Relaxed surfaces of NbCrO4 (C2/m)

Miller indices refer to the conventional cell with roughly a = 12.4 Å, b = 3.8 Å, c = 6.6 Å, beta = 107.5°. A slab's termination, or an adsorbate's site, needn't be the most stable one. Unless it was free, the lattice is the bulk crystal's, which may come from another functional.

A (001) slab (4 Cr, 4 Nb and 16 O atoms), relaxed in r2SCAN+U:
24
Lattice="3.8714 0 0 -1.9357 6.1689 0 0 0 25.626" pbc="T T F"
O 0 1.1 7.381
O 0 4.893 7.459
O 1.936 3.302 7.637
Cr 1.936 5.323 7.699
Nb 0 2.837 7.99
O 1.936 5.445 9.574
O 0 2.729 9.772
Nb 1.936 5.345 11.366
O 0 4.885 11.564
Cr 0 2.881 11.683
O 1.936 3.246 11.912
O 0 0.948 11.954
O 0 2.923 13.714
O 1.936 5.221 13.672
Cr 1.936 3.287 13.943
O 1.936 1.284 14.062
Nb 0 0.824 14.26
O 1.936 3.44 15.854
O 0 0.724 16.052
Nb 1.936 3.332 17.636
Cr 0 0.846 17.927
O 0 2.866 17.989
O 1.936 1.276 18.167
O 1.936 5.069 18.245

A (110) slab (12 Cr, 12 Nb and 48 O atoms), relaxed in r2SCAN+U:
72
Lattice="6.4655 0 0 2.6191 12.634 0 0 0 24.8046" pbc="T T F"
O 1.977 1.394 7.391
O 6.52 7.711 7.391
O 1.926 5.542 7.807
O 6.468 11.859 7.807
Cr 3.775 1.216 8.007
O 3.909 3.209 8.016
Cr 1.852 7.533 8.007
O 1.986 9.526 8.016
O 5.67 0.843 8.253
O 3.747 7.16 8.253
Nb 3.685 4.932 8.519
Nb 8.227 11.249 8.519
Nb 0.922 1.419 8.887
O 5.483 5.457 8.908
Nb 5.465 7.736 8.887
O 3.56 11.774 8.908
O 0.739 3.199 9.199
O 5.281 9.516 9.199
Cr 7.324 5.084 9.457
Cr 5.401 11.401 9.457
O 2.881 0.812 9.664
O 7.423 7.129 9.664
O 2.795 4.847 10.156
O 7.337 11.164 10.156
O 0.691 1.03 10.984
O 5.233 7.347 10.984
O 7.073 5.146 11.458
O 5.149 11.463 11.458
Cr 2.574 0.856 11.642
Cr 7.116 7.173 11.642
O 2.692 2.753 11.961
O 7.234 9.07 11.961
O 4.416 0.524 12.151
Nb 2.549 4.524 12.193
O 2.493 6.841 12.151
Nb 7.091 10.841 12.193
Nb 6.141 1.088 12.612
Nb 4.218 7.405 12.612
O 4.274 5.087 12.654
O 8.816 11.404 12.654
O 5.998 2.858 12.844
O 4.075 9.175 12.844
Cr 6.116 4.755 13.162
Cr 4.193 11.072 13.162
O 1.617 0.465 13.347
O 6.159 6.782 13.347
O 1.533 4.581 13.821
O 6.075 10.898 13.821
O 5.895 0.765 14.649
O 3.972 7.082 14.649
O 5.808 4.799 15.14
O 3.885 11.116 15.14
Cr 1.365 0.527 15.348
Cr 5.907 6.844 15.348
O 1.485 2.413 15.605
O 6.028 8.73 15.605
O 3.207 0.154 15.896
Nb 1.302 4.193 15.917
O 7.749 6.471 15.896
Nb 5.844 10.51 15.917
Nb 5.005 0.679 16.285
Nb 3.081 6.996 16.285
O 3.019 4.768 16.552
O 7.561 11.085 16.552
O 4.781 2.402 16.789
Cr 4.914 4.396 16.798
O 2.858 8.719 16.789
Cr 2.991 10.713 16.798
O 0.298 0.069 16.998
O 4.84 6.386 16.998
O 6.712 4.217 17.414
O 4.789 10.534 17.414

A (010) slab (24 Cr, 24 Nb and 96 O atoms), relaxed in r2SCAN+U:
144
Lattice="12.3378 0 0 -4.0312 12.5762 0 0 0 24.4586" pbc="T T F"
O 11.43 0.823 7.182
O 9.558 3.13 7.182
O 0.764 3.158 7.182
O -1.108 5.465 7.182
O 9.415 7.111 7.182
O -1.251 9.446 7.182
O 7.542 9.418 7.182
O -3.124 11.753 7.182
O 2.766 0.842 7.35
O 7.556 5.446 7.35
O 0.75 7.13 7.35
O 5.541 11.735 7.35
Cr 9.487 1.171 7.424
O 7.586 1.272 7.382
O 2.736 5.016 7.382
Cr 0.835 5.117 7.424
Cr 7.471 7.459 7.424
O 5.57 7.56 7.382
O 0.721 11.304 7.382
Cr -1.18 11.405 7.424
Nb 0.902 1.392 7.566
Nb 9.42 4.896 7.566
Nb -1.113 7.681 7.566
Nb 7.404 11.184 7.566
Nb 6.993 1.435 9.116
Nb 3.329 4.853 9.116
Nb 4.977 7.724 9.116
Nb 1.314 11.141 9.116
O 5.184 0.85 9.221
O 5.139 5.438 9.221
O 3.168 7.138 9.221
O 3.123 11.726 9.221
O 9.175 0.901 9.295
Cr 3.275 1.141 9.306
O 3.394 3.042 9.277
O 6.928 3.246 9.277
Cr 7.048 5.147 9.306
O 1.147 5.387 9.295
O 7.16 7.189 9.295
Cr 1.259 7.429 9.306
O 1.379 9.33 9.277
O 4.912 9.534 9.277
Cr 5.032 11.435 9.306
O -0.869 11.675 9.295
O 1.177 1.294 9.401
O 9.145 4.995 9.401
O -0.838 7.582 9.401
O 7.129 11.283 9.401
O 7.485 1.253 11.169
O 2.838 5.035 11.169
O 5.469 7.541 11.169
O 0.822 11.323 11.169
O 2.901 0.902 11.264
Cr 9.474 1.135 11.256
O 9.625 3.051 11.333
O 0.698 3.237 11.333
Cr 0.849 5.153 11.256
O 7.421 5.386 11.264
O 0.886 7.19 11.264
Cr 7.458 7.423 11.256
O 7.609 9.339 11.333
O -1.318 9.525 11.333
Cr -1.167 11.442 11.256
O 5.405 11.674 11.264
O 11.389 0.852 11.356
Nb 0.818 1.455 11.45
Nb 9.504 4.833 11.45
O -1.067 5.436 11.356
O 9.374 7.14 11.356
Nb -1.197 7.743 11.45
Nb 7.488 11.121 11.45
O -3.083 11.724 11.356
Nb 6.987 1.455 13.009
Nb 3.335 4.833 13.009
Nb 4.972 7.743 13.009
Nb 1.319 11.121 13.009
O 5.22 0.852 13.103
O 3.456 3.051 13.125
O 6.866 3.237 13.125
O 5.102 5.436 13.103
O 3.205 7.14 13.103
O 1.44 9.339 13.125
O 4.851 9.525 13.125
O 3.086 11.724 13.103
O 9.07 0.902 13.194
Cr 3.305 1.135 13.203
Cr 7.017 5.153 13.203
O 1.252 5.386 13.194
O 7.055 7.19 13.194
Cr 1.289 7.423 13.203
Cr 5.002 11.442 13.203
O -0.764 11.674 13.194
O 1.316 1.253 13.29
O 9.006 5.035 13.29
O -0.7 7.541 13.29
O 6.991 11.323 13.29
O 7.346 1.294 15.057
O 2.976 4.995 15.057
O 5.33 7.582 15.057
O 0.96 11.283 15.057
O 11.352 0.85 15.238
O 3.007 0.901 15.164
Cr 9.444 1.141 15.153
O 9.563 3.042 15.182
O 0.759 3.246 15.182
Cr 0.879 5.147 15.153
O -1.03 5.438 15.238
O 7.316 5.387 15.164
O 9.337 7.138 15.238
O 0.991 7.189 15.164
Cr 7.428 7.429 15.153
O 7.548 9.33 15.182
O -1.257 9.534 15.182
Cr -1.137 11.435 15.153
O -3.046 11.726 15.238
O 5.3 11.675 15.164
Nb 0.824 1.435 15.343
Nb 9.498 4.853 15.343
Nb -1.192 7.724 15.343
Nb 7.483 11.141 15.343
Nb 7.071 1.392 16.892
Nb 3.251 4.896 16.892
Nb 5.055 7.681 16.892
Nb 1.236 11.184 16.892
Cr 3.318 1.171 17.035
Cr 7.004 5.117 17.035
Cr 1.302 7.459 17.035
Cr 4.989 11.405 17.035
O 8.935 0.842 17.109
O 1.417 1.272 17.077
O 8.905 5.016 17.077
O 1.387 5.446 17.109
O 6.919 7.13 17.109
O -0.599 7.56 17.077
O 6.89 11.304 17.077
O -0.628 11.735 17.109
O 5.261 0.823 17.276
O 3.389 3.13 17.276
O 6.933 3.158 17.276
O 5.061 5.465 17.276
O 3.246 7.111 17.276
O 1.373 9.418 17.276
O 4.918 9.446 17.276
O 3.045 11.753 17.276

A (40-1) slab (8 Cr, 8 Nb and 32 O atoms), relaxed in r2SCAN+U:
48
Lattice="3.8714 0 0 1.9357 12.7566 0 0 0 26.0665" pbc="T T F"
O 3.871 5.258 7.401
O 1.936 7.326 7.396
Nb 3.871 7.389 7.895
O 3.871 9.206 8.169
O 1.936 11.466 8.217
O 3.871 2.532 8.447
Cr 3.871 11.061 8.546
Cr 3.871 0.595 8.586
O 1.936 0.346 8.814
Nb 3.871 4.296 8.919
O 1.936 4.401 9.485
O 3.871 6.667 9.579
O 3.871 11.037 10.447
O 3.871 0.43 10.495
Nb 1.936 0.536 10.995
O 3.871 4.512 11.154
O 1.936 2.284 11.343
Cr 1.936 4.212 11.456
Cr 3.871 6.498 11.491
O 3.871 8.421 11.728
O 1.936 6.217 11.807
Nb 3.871 10.157 12.115
O 1.936 10.302 12.579
O 3.871 12.433 12.635
O 1.936 4.118 13.431
O 3.871 6.248 13.488
Nb 1.936 6.393 13.952
O 1.936 8.13 14.339
O 3.871 10.334 14.26
Cr 1.936 10.052 14.576
Cr 3.871 12.339 14.611
O 1.936 1.51 14.723
O 1.936 12.038 14.913
Nb 1.936 3.258 15.072
O 3.871 3.364 15.572
O 1.936 5.513 15.62
O 1.936 9.884 16.488
O 3.871 12.149 16.582
Nb 1.936 12.254 17.148
O 1.936 3.448 17.253
Cr 3.871 3.199 17.481
Cr 1.936 5.49 17.521
O 3.871 1.262 17.619
O 3.871 5.085 17.85
O 1.936 7.345 17.898
Nb 1.936 9.162 18.172
O 3.871 9.225 18.67
O 1.936 11.293 18.666
